Relaxed crystal structures

Zn7Be8RuS16 (P1), relaxed in r2SCAN:
{"group": "P1", "cell": {"a": 8.151, "b": 8.132, "c": 9.631, "alpha": 65.23, "beta": 105, "gamma": 108.32}, "sites": [["Ru", "1a", 0.7451, 0.7438, 0.749], ["Zn", "1a", 0.1228, 0.1229, 0.6248], ["Zn", "1a", 0.5009, 0.5013, 0.5022], ["Zn", "1a", 0.8747, 0.8773, 0.3713], ["Zn", "1a", 0.2498, 0.2495, 0.2495], ["Zn", "1a", 0.6228, 0.6274, 0.1273], ["Zn", "1a", 0.9967, -0.0015, 0.9961], ["Zn", "1a", 0.3776, 0.3774, 0.8772], ["Be", "1a", 0.5617, 0.0635, 0.8111], ["Be", "1a", 0.9415, 0.435, 0.6879], ["Be", "1a", 0.3137, 0.8146, 0.5625], ["Be", "1a", 0.6863, 0.1867, 0.4389], ["Be", "1a", 0.0642, 0.5613, 0.3136], ["Be", "1a", 0.4373, 0.9364, 0.1879], ["Be", "1a", 0.8144, 0.3092, 0.0658], ["Be", "1a", 0.1882, 0.6826, 0.9386], ["S", "1a", 0.5686, 0.9674, 0.6346], ["S", "1a", 0.401, 0.253, 0.7123], ["S", "1a", 0.9471, 0.3345, 0.5114], ["S", "1a", 0.7851, 0.6277, 0.5828], ["S", "1a", 0.3227, 0.7115, 0.3874], ["S", "1a", 0.1526, 0.0026, 0.46], ["S", "1a", 0.6954, 0.0847, 0.2623], ["S", "1a", 0.5275, 0.3784, 0.3372], ["S", "1a", 0.0727, 0.4596, 0.1375], ["S", "1a", 0.9045, 0.7523, 0.2094], ["S", "1a", 0.4445, 0.8368, 0.0105], ["S", "1a", 0.2763, 0.1258, 0.0844], ["S", "1a", 0.8215, 0.2111, 0.8861], ["S", "1a", 0.6564, 0.5, 0.9692], ["S", "1a", 0.1989, 0.5859, 0.7619], ["S", "1a", 0.0213, 0.8685, 0.8334]]}

Zn8Be7AuS16 (P1), relaxed in r2SCAN:
{"group": "P1", "cell": {"a": 8.188, "b": 8.188, "c": 9.728, "alpha": 64.84, "beta": 104.81, "gamma": 107.08}, "sites": [["Zn", "1a", 0.7498, 0.7503, 0.7499], ["Zn", "1a", 0.1183, 0.1255, 0.6259], ["Zn", "1a", 0.5014, 0.5063, 0.4994], ["Zn", "1a", 0.8741, 0.8797, 0.3757], ["Zn", "1a", 0.2479, 0.2531, 0.2541], ["Zn", "1a", 0.6228, 0.6245, 0.1305], ["Zn", "1a", 1.0034, 0.0051, 1.0043], ["Zn", "1a", 0.3736, 0.382, 0.8817], ["Au", "1a", 0.5753, 0.0499, 0.8238], ["Be", "1a", 0.9469, 0.4472, 0.6902], ["Be", "1a", 0.3114, 0.8133, 0.5612], ["Be", "1a", 0.687, 0.187, 0.4325], ["Be", "1a", 0.0592, 0.5637, 0.3162], ["Be", "1a", 0.4333, 0.935, 0.1962], ["Be", "1a", 0.8168, 0.3206, 0.0663], ["Be", "1a", 0.1803, 0.6859, 0.9467], ["S", "1a", 0.5691, 0.9553, 0.612], ["S", "1a", 0.3875, 0.2703, 0.7063], ["S", "1a", 0.9431, 0.3395, 0.5127], ["S", "1a", 0.7781, 0.6298, 0.5852], ["S", "1a", 0.3142, 0.7103, 0.39], ["S", "1a", 0.1499, 0.0051, 0.4628], ["S", "1a", 0.6957, 0.0906, 0.2572], ["S", "1a", 0.5254, 0.3769, 0.3396], ["S", "1a", 0.0673, 0.4632, 0.1438], ["S", "1a", 0.8988, 0.7573, 0.2108], ["S", "1a", 0.4254, 0.8141, 0.0379], ["S", "1a", 0.2788, 0.1316, 0.0905], ["S", "1a", 0.8525, 0.2407, 0.8946], ["S", "1a", 0.6509, 0.5089, 0.962], ["S", "1a", 0.1996, 0.5975, 0.7638], ["S", "1a", 0.0229, 0.8815, 0.8381]]}

Zn7Be8NiS16 (P1), relaxed in r2SCAN:
{"group": "P1", "cell": {"a": 8.135, "b": 8.135, "c": 9.559, "alpha": 65.19, "beta": 104.58, "gamma": 108.03}, "sites": [["Ni", "1a", 0.7437, 0.7566, 0.7465], ["Zn", "1a", 0.1207, 0.1222, 0.6273], ["Zn", "1a", 0.5014, 0.5024, 0.5011], ["Zn", "1a", 0.8714, 0.8737, 0.3783], ["Zn", "1a", 0.2499, 0.2504, 0.2504], ["Zn", "1a", 0.6257, 0.6278, 0.1204], ["Zn", "1a", 0.999, -0.0018, 0.9991], ["Zn", "1a", 0.379, 0.3792, 0.8746], ["Be", "1a", 0.5614, 0.0627, 0.8119], ["Be", "1a", 0.9387, 0.4361, 0.6902], ["Be", "1a", 0.3122, 0.8133, 0.5626], ["Be", "1a", 0.6869, 0.1888, 0.4373], ["Be", "1a", 0.0632, 0.5615, 0.3143], ["Be", "1a", 0.4378, 0.9372, 0.1876], ["Be", "1a", 0.8149, 0.3115, 0.0629], ["Be", "1a", 0.187, 0.685, 0.9382], ["S", "1a", 0.5687, 0.9648, 0.6343], ["S", "1a", 0.4, 0.2511, 0.7105], ["S", "1a", 0.9458, 0.3359, 0.5128], ["S", "1a", 0.7789, 0.6267, 0.5949], ["S", "1a", 0.322, 0.7115, 0.3868], ["S", "1a", 0.1508, 0.0017, 0.4609], ["S", "1a", 0.6958, 0.0866, 0.2614], ["S", "1a", 0.5286, 0.3807, 0.3338], ["S", "1a", 0.0722, 0.46, 0.1379], ["S", "1a", 0.9025, 0.7515, 0.2132], ["S", "1a", 0.4455, 0.8361, 0.0105], ["S", "1a", 0.278, 0.1277, 0.0842], ["S", "1a", 0.8216, 0.2089, 0.8873], ["S", "1a", 0.6604, 0.5072, 0.9551], ["S", "1a", 0.1978, 0.5856, 0.7622], ["S", "1a", 0.0193, 0.8673, 0.8354]]}

Zn7Be8NiS16 (P1), no spin, relaxed in r2SCAN:
{"group": "P1", "cell": {"a": 8.118, "b": 8.127, "c": 9.534, "alpha": 65.23, "beta": 104.46, "gamma": 108.12}, "sites": [["Ni", "1a", 0.7461, 0.7543, 0.7489], ["Zn", "1a", 0.1186, 0.1212, 0.6285], ["Zn", "1a", 0.501, 0.5029, 0.5009], ["Zn", "1a", 0.8704, 0.8734, 0.3802], ["Zn", "1a", 0.2498, 0.2501, 0.251], ["Zn", "1a", 0.626, 0.6288, 0.1191], ["Zn", "1a", 0.9988, -0.0015, 0.9991], ["Zn", "1a", 0.3801, 0.3812, 0.8732], ["Be", "1a", 0.562, 0.0611, 0.8103], ["Be", "1a", 0.9383, 0.4369, 0.6906], ["Be", "1a", 0.3152, 0.8144, 0.5636], ["Be", "1a", 0.6863, 0.1867, 0.4393], ["Be", "1a", 0.0634, 0.5613, 0.315], ["Be", "1a", 0.4381, 0.9372, 0.1872], ["Be", "1a", 0.8149, 0.3117, 0.0628], ["Be", "1a", 0.1866, 0.6848, 0.9384], ["S", "1a", 0.5721, 0.9614, 0.6358], ["S", "1a", 0.3997, 0.25, 0.7104], ["S", "1a", 0.9455, 0.3361, 0.5134], ["S", "1a", 0.7775, 0.627, 0.5977], ["S", "1a", 0.3222, 0.712, 0.3866], ["S", "1a", 0.151, 0.0011, 0.462], ["S", "1a", 0.6957, 0.0867, 0.2614], ["S", "1a", 0.5296, 0.3809, 0.3334], ["S", "1a", 0.0722, 0.4596, 0.1385], ["S", "1a", 0.9026, 0.7515, 0.2143], ["S", "1a", 0.4454, 0.8361, 0.0101], ["S", "1a", 0.2789, 0.1288, 0.0834], ["S", "1a", 0.8216, 0.2088, 0.8873], ["S", "1a", 0.6623, 0.5094, 0.9532], ["S", "1a", 0.198, 0.5861, 0.7622], ["S", "1a", 0.0166, 0.8648, 0.8365]]}

Zn7Be8ReS16 (P1), relaxed in r2SCAN:
{"group": "P1", "cell": {"a": 8.153, "b": 8.156, "c": 9.589, "alpha": 65.17, "beta": 104.59, "gamma": 107.96}, "sites": [["Re", "1a", 0.7428, 0.7575, 0.7455], ["Zn", "1a", 0.1233, 0.1243, 0.6263], ["Zn", "1a", 0.5003, 0.5016, 0.4994], ["Zn", "1a", 0.8712, 0.873, 0.3753], ["Zn", "1a", 0.249, 0.2497, 0.2504], ["Zn", "1a", 0.6248, 0.6272, 0.1215], ["Zn", "1a", 1.0005, -0.0008, 0.9994], ["Zn", "1a", 0.3766, 0.3778, 0.8758], ["Be", "1a", 0.5612, 0.0651, 0.8128], ["Be", "1a", 0.9398, 0.4342, 0.6896], ["Be", "1a", 0.3087, 0.8127, 0.561], ["Be", "1a", 0.6873, 0.1909, 0.4349], ["Be", "1a", 0.0634, 0.5614, 0.3132], ["Be", "1a", 0.4378, 0.9368, 0.1877], ["Be", "1a", 0.8156, 0.3091, 0.0639], ["Be", "1a", 0.1892, 0.6846, 0.9385], ["S", "1a", 0.5637, 0.9704, 0.631], ["S", "1a", 0.4007, 0.2536, 0.7105], ["S", "1a", 0.9459, 0.3356, 0.5115], ["S", "1a", 0.779, 0.6249, 0.5911], ["S", "1a", 0.3216, 0.7114, 0.3864], ["S", "1a", 0.1487, 0.0017, 0.46], ["S", "1a", 0.6956, 0.0857, 0.2614], ["S", "1a", 0.5273, 0.3801, 0.333], ["S", "1a", 0.0721, 0.4603, 0.1369], ["S", "1a", 0.9025, 0.7509, 0.2112], ["S", "1a", 0.4463, 0.8369, 0.0103], ["S", "1a", 0.278, 0.127, 0.0853], ["S", "1a", 0.8218, 0.2091, 0.8868], ["S", "1a", 0.6582, 0.5034, 0.9581], ["S", "1a", 0.1972, 0.586, 0.7615], ["S", "1a", 0.0237, 0.8703, 0.8356]]}

Zn7Be8IrS16 (P1), relaxed in r2SCAN:
{"group": "P1", "cell": {"a": 8.148, "b": 8.148, "c": 9.612, "alpha": 65.08, "beta": 104.63, "gamma": 107.71}, "sites": [["Ir", "1a", 0.75, 0.7505, 0.7499], ["Zn", "1a", 0.1253, 0.1261, 0.6239], ["Zn", "1a", 0.4987, 0.5003, 0.4995], ["Zn", "1a", 0.8749, 0.8759, 0.374], ["Zn", "1a", 0.2495, 0.2502, 0.2498], ["Zn", "1a", 0.6252, 0.6261, 0.1252], ["Zn", "1a", 0.9996, 0.0006, 1.0003], ["Zn", "1a", 0.3738, 0.3754, 0.8744], ["Be", "1a", 0.563, 0.0622, 0.8125], ["Be", "1a", 0.9394, 0.4353, 0.6883], ["Be", "1a", 0.3129, 0.8122, 0.5627], ["Be", "1a", 0.6876, 0.1868, 0.4379], ["Be", "1a", 0.0635, 0.5616, 0.313], ["Be", "1a", 0.438, 0.9365, 0.188], ["Be", "1a", 0.8139, 0.3098, 0.0639], ["Be", "1a", 0.1899, 0.6858, 0.9388], ["S", "1a", 0.5688, 0.9639, 0.6347], ["S", "1a", 0.4027, 0.2526, 0.7106], ["S", "1a", 0.9465, 0.3355, 0.5113], ["S", "1a", 0.7778, 0.6247, 0.5831], ["S", "1a", 0.3215, 0.7112, 0.3864], ["S", "1a", 0.1518, 0.0017, 0.4604], ["S", "1a", 0.6961, 0.0852, 0.2618], ["S", "1a", 0.5269, 0.3768, 0.3353], ["S", "1a", 0.0715, 0.4608, 0.1364], ["S", "1a", 0.9029, 0.7514, 0.2103], ["S", "1a", 0.4472, 0.8362, 0.0114], ["S", "1a", 0.2775, 0.1266, 0.086], ["S", "1a", 0.8216, 0.2109, 0.8862], ["S", "1a", 0.6511, 0.4978, 0.9639], ["S", "1a", 0.1966, 0.5863, 0.7614], ["S", "1a", 0.0321, 0.8787, 0.837]]}

Zn8Be7PtS16 (P1), relaxed in r2SCAN:
{"group": "P1", "cell": {"a": 8.221, "b": 8.191, "c": 9.61, "alpha": 65.21, "beta": 105.11, "gamma": 106.96}, "sites": [["Zn", "1a", 0.7498, 0.7503, 0.7499], ["Zn", "1a", 0.1226, 0.1276, 0.6263], ["Zn", "1a", 0.5006, 0.5039, 0.5015], ["Zn", "1a", 0.8752, 0.8803, 0.3745], ["Zn", "1a", 0.2495, 0.2522, 0.2529], ["Zn", "1a", 0.6234, 0.622, 0.1294], ["Zn", "1a", 1.0043, 0.0046, 1.0012], ["Zn", "1a", 0.3733, 0.3802, 0.878], ["Pt", "1a", 0.5821, 0.0497, 0.8447], ["Be", "1a", 0.9489, 0.4517, 0.6829], ["Be", "1a", 0.3138, 0.8166, 0.5639], ["Be", "1a", 0.6885, 0.1888, 0.4366], ["Be", "1a", 0.06, 0.5651, 0.3138], ["Be", "1a", 0.4326, 0.9339, 0.1939], ["Be", "1a", 0.8154, 0.3187, 0.0637], ["Be", "1a", 0.176, 0.6809, 0.9424], ["S", "1a", 0.573, 0.9606, 0.6282], ["S", "1a", 0.3947, 0.2625, 0.708], ["S", "1a", 0.9458, 0.3409, 0.5098], ["S", "1a", 0.7779, 0.6316, 0.5824], ["S", "1a", 0.3181, 0.7126, 0.3898], ["S", "1a", 0.1511, 0.0054, 0.4611], ["S", "1a", 0.6946, 0.0883, 0.2582], ["S", "1a", 0.5263, 0.3761, 0.3388], ["S", "1a", 0.0666, 0.4601, 0.1411], ["S", "1a", 0.8993, 0.7575, 0.2077], ["S", "1a", 0.4215, 0.8073, 0.0315], ["S", "1a", 0.2794, 0.1302, 0.0876], ["S", "1a", 0.8539, 0.2409, 0.8843], ["S", "1a", 0.6512, 0.5055, 0.9598], ["S", "1a", 0.2002, 0.596, 0.7611], ["S", "1a", 0.0238, 0.8798, 0.835]]}

Zn7Be8IrS16 (P1), relaxed in r2SCANh:
{"group": "P1", "cell": {"a": 8.146, "b": 8.146, "c": 9.605, "alpha": 65.1, "beta": 104.64, "gamma": 107.74}, "sites": [["Ir", "1a", 0.75, 0.7505, 0.7501], ["Zn", "1a", 0.1255, 0.1263, 0.6239], ["Zn", "1a", 0.4987, 0.5003, 0.4997], ["Zn", "1a", 0.8748, 0.8757, 0.3741], ["Zn", "1a", 0.2495, 0.2502, 0.25], ["Zn", "1a", 0.625, 0.626, 0.1255], ["Zn", "1a", 0.9995, 0.0005, 1.0004], ["Zn", "1a", 0.3735, 0.3751, 0.8748], ["Be", "1a", 0.5631, 0.0627, 0.8125], ["Be", "1a", 0.9396, 0.4354, 0.6883], ["Be", "1a", 0.3128, 0.8125, 0.5626], ["Be", "1a", 0.6876, 0.187, 0.4379], ["Be", "1a", 0.0635, 0.5617, 0.313], ["Be", "1a", 0.4381, 0.9367, 0.188], ["Be", "1a", 0.8139, 0.3098, 0.0641], ["Be", "1a", 0.1902, 0.686, 0.9387], ["S", "1a", 0.5687, 0.9643, 0.6347], ["S", "1a", 0.4029, 0.2526, 0.7109], ["S", "1a", 0.9465, 0.3357, 0.5112], ["S", "1a", 0.7782, 0.6242, 0.5833], ["S", "1a", 0.3215, 0.7114, 0.3864], ["S", "1a", 0.1518, 0.0014, 0.4605], ["S", "1a", 0.6961, 0.0853, 0.2619], ["S", "1a", 0.527, 0.3765, 0.3357], ["S", "1a", 0.0715, 0.4611, 0.1362], ["S", "1a", 0.903, 0.7511, 0.2105], ["S", "1a", 0.4473, 0.8366, 0.0112], ["S", "1a", 0.2775, 0.1263, 0.0862], ["S", "1a", 0.8216, 0.2112, 0.8862], ["S", "1a", 0.651, 0.4972, 0.9645], ["S", "1a", 0.1966, 0.5865, 0.7613], ["S", "1a", 0.0327, 0.8787, 0.8372]]}

Zn7Be8PdS16 (P1), relaxed in r2SCAN:
{"group": "P1", "cell": {"a": 8.164, "b": 8.174, "c": 9.562, "alpha": 65.35, "beta": 104.5, "gamma": 108.33}, "sites": [["Pd", "1a", 0.7389, 0.7593, 0.7449], ["Zn", "1a", 0.1201, 0.1234, 0.6251], ["Zn", "1a", 0.4985, 0.5032, 0.4994], ["Zn", "1a", 0.8686, 0.8728, 0.3764], ["Zn", "1a", 0.2489, 0.2503, 0.2502], ["Zn", "1a", 0.6258, 0.6307, 0.1183], ["Zn", "1a", 0.9986, -0.0017, 0.9988], ["Zn", "1a", 0.3766, 0.3798, 0.8746], ["Be", "1a", 0.5589, 0.0667, 0.8082], ["Be", "1a", 0.9407, 0.4335, 0.6901], ["Be", "1a", 0.3101, 0.8175, 0.5601], ["Be", "1a", 0.6833, 0.192, 0.4351], ["Be", "1a", 0.0632, 0.5614, 0.3134], ["Be", "1a", 0.4372, 0.9375, 0.1865], ["Be", "1a", 0.8162, 0.3069, 0.0648], ["Be", "1a", 0.1899, 0.6839, 0.9387], ["S", "1a", 0.5579, 0.9789, 0.6258], ["S", "1a", 0.3981, 0.2546, 0.7097], ["S", "1a", 0.9454, 0.335, 0.5114], ["S", "1a", 0.7804, 0.6198, 0.5902], ["S", "1a", 0.3215, 0.7127, 0.3858], ["S", "1a", 0.1465, 0.0018, 0.4587], ["S", "1a", 0.6947, 0.0845, 0.2621], ["S", "1a", 0.5271, 0.3844, 0.3304], ["S", "1a", 0.0727, 0.4593, 0.1375], ["S", "1a", 0.9029, 0.7509, 0.212], ["S", "1a", 0.4472, 0.8377, 0.0089], ["S", "1a", 0.2777, 0.1272, 0.0844], ["S", "1a", 0.8221, 0.2077, 0.8866], ["S", "1a", 0.6588, 0.4952, 0.9634], ["S", "1a", 0.1986, 0.5866, 0.7614], ["S", "1a", 0.0298, 0.8698, 0.8381]]}

Zn7Be8OsS16 (P1), relaxed in r2SCAN:
{"group": "P1", "cell": {"a": 8.141, "b": 8.15, "c": 9.543, "alpha": 65.34, "beta": 104.48, "gamma": 108.27}, "sites": [["Os", "1a", 0.7294, 0.773, 0.738], ["Zn", "1a", 0.1185, 0.1207, 0.6295], ["Zn", "1a", 0.5027, 0.504, 0.5008], ["Zn", "1a", 0.8666, 0.8708, 0.3787], ["Zn", "1a", 0.2497, 0.249, 0.2517], ["Zn", "1a", 0.6254, 0.6298, 0.1155], ["Zn", "1a", 1.0002, -0.0038, 0.9985], ["Zn", "1a", 0.3818, 0.3817, 0.8763], ["Be", "1a", 0.5599, 0.0669, 0.8139], ["Be", "1a", 0.9392, 0.435, 0.6923], ["Be", "1a", 0.3049, 0.8117, 0.5599], ["Be", "1a", 0.6885, 0.1961, 0.4314], ["Be", "1a", 0.0632, 0.5617, 0.3139], ["Be", "1a", 0.4374, 0.9378, 0.1871], ["Be", "1a", 0.8181, 0.311, 0.0621], ["Be", "1a", 0.186, 0.6826, 0.9381], ["S", "1a", 0.5556, 0.9817, 0.624], ["S", "1a", 0.398, 0.2536, 0.7104], ["S", "1a", 0.9455, 0.337, 0.5126], ["S", "1a", 0.7799, 0.6263, 0.6007], ["S", "1a", 0.3219, 0.7119, 0.3864], ["S", "1a", 0.1459, 0.0012, 0.4603], ["S", "1a", 0.6954, 0.0879, 0.2598], ["S", "1a", 0.5289, 0.3854, 0.3303], ["S", "1a", 0.0737, 0.4589, 0.1386], ["S", "1a", 0.9022, 0.7508, 0.2133], ["S", "1a", 0.4445, 0.8372, 0.009], ["S", "1a", 0.2786, 0.1278, 0.084], ["S", "1a", 0.8228, 0.2067, 0.8878], ["S", "1a", 0.6668, 0.5095, 0.9516], ["S", "1a", 0.1985, 0.5848, 0.7625], ["S", "1a", 0.0148, 0.8607, 0.8351]]}

Zn7Be8RhS16 (P1), relaxed in r2SCAN:
{"group": "P1", "cell": {"a": 8.153, "b": 8.154, "c": 9.613, "alpha": 65.09, "beta": 104.62, "gamma": 107.77}, "sites": [["Rh", "1a", 0.7493, 0.7511, 0.7494], ["Zn", "1a", 0.1252, 0.1257, 0.624], ["Zn", "1a", 0.4988, 0.5004, 0.4994], ["Zn", "1a", 0.8744, 0.8752, 0.3742], ["Zn", "1a", 0.2495, 0.2503, 0.2497], ["Zn", "1a", 0.6256, 0.6263, 0.1247], ["Zn", "1a", 0.9997, 0.0004, 1], ["Zn", "1a", 0.3741, 0.3756, 0.8747], ["Be", "1a", 0.5626, 0.0629, 0.8121], ["Be", "1a", 0.9394, 0.435, 0.6881], ["Be", "1a", 0.3124, 0.8127, 0.5623], ["Be", "1a", 0.687, 0.1874, 0.4375], ["Be", "1a", 0.0635, 0.5614, 0.313], ["Be", "1a", 0.438, 0.9365, 0.1879], ["Be", "1a", 0.8139, 0.3094, 0.0641], ["Be", "1a", 0.1902, 0.6859, 0.9388], ["S", "1a", 0.567, 0.9661, 0.6335], ["S", "1a", 0.4023, 0.2529, 0.7106], ["S", "1a", 0.9466, 0.3351, 0.5112], ["S", "1a", 0.7782, 0.6236, 0.5829], ["S", "1a", 0.3215, 0.7111, 0.3864], ["S", "1a", 0.1513, 0.0017, 0.46], ["S", "1a", 0.6961, 0.0848, 0.2621], ["S", "1a", 0.5268, 0.3775, 0.3348], ["S", "1a", 0.0717, 0.4606, 0.1365], ["S", "1a", 0.9031, 0.7514, 0.2104], ["S", "1a", 0.4476, 0.8363, 0.0114], ["S", "1a", 0.2775, 0.1265, 0.0859], ["S", "1a", 0.8217, 0.2105, 0.8864], ["S", "1a", 0.6514, 0.4968, 0.9646], ["S", "1a", 0.1968, 0.5862, 0.7614], ["S", "1a", 0.033, 0.8786, 0.8373]]}
